Relaxed point defects in Ra2Mg17 (R-3m)

Each is one defect in a periodic cell, named by the atoms that it adds and removes. Nearby atoms may have rearranged, and its site needn't be the most stable one. Unless it was free, the lattice is the bulk crystal's, which may come from another functional.

One interstitial H atom (HMg17Ra2), relaxed in r2SCAN with the lattice free:
20
Lattice="5.4018 -3.0886 10.401 0.0562 0.0324 15.5819 0.0862 -6.1576 20.7628" pbc="T T T"
Mg 2.331 -3.059 10.317
Mg 0.074 -3.086 12.724
Mg 2.746 -1.544 12.921
Mg 1.64 -2.651 15.517
Mg 2.704 -4.691 17.896
Mg 0.127 -3.056 18.113
Mg 3.158 -6.128 20.67
Mg 1.647 -3.453 20.717
Mg 0.133 -6.131 22.207
Mg 2.809 -4.611 23.308
Mg 0.123 -3.105 23.501
Mg 3.948 -5.672 25.945
Ra 0.143 -6.111 26.07
Mg 2.878 -7.722 28.295
Mg 2.93 -4.561 28.719
Ra 0.125 -6.121 30.908
Mg 3.961 -6.542 31.099
Mg 0.147 -6.123 34.77
H 4.833 -7.987 38.89
Mg 2.885 -7.67 39.072
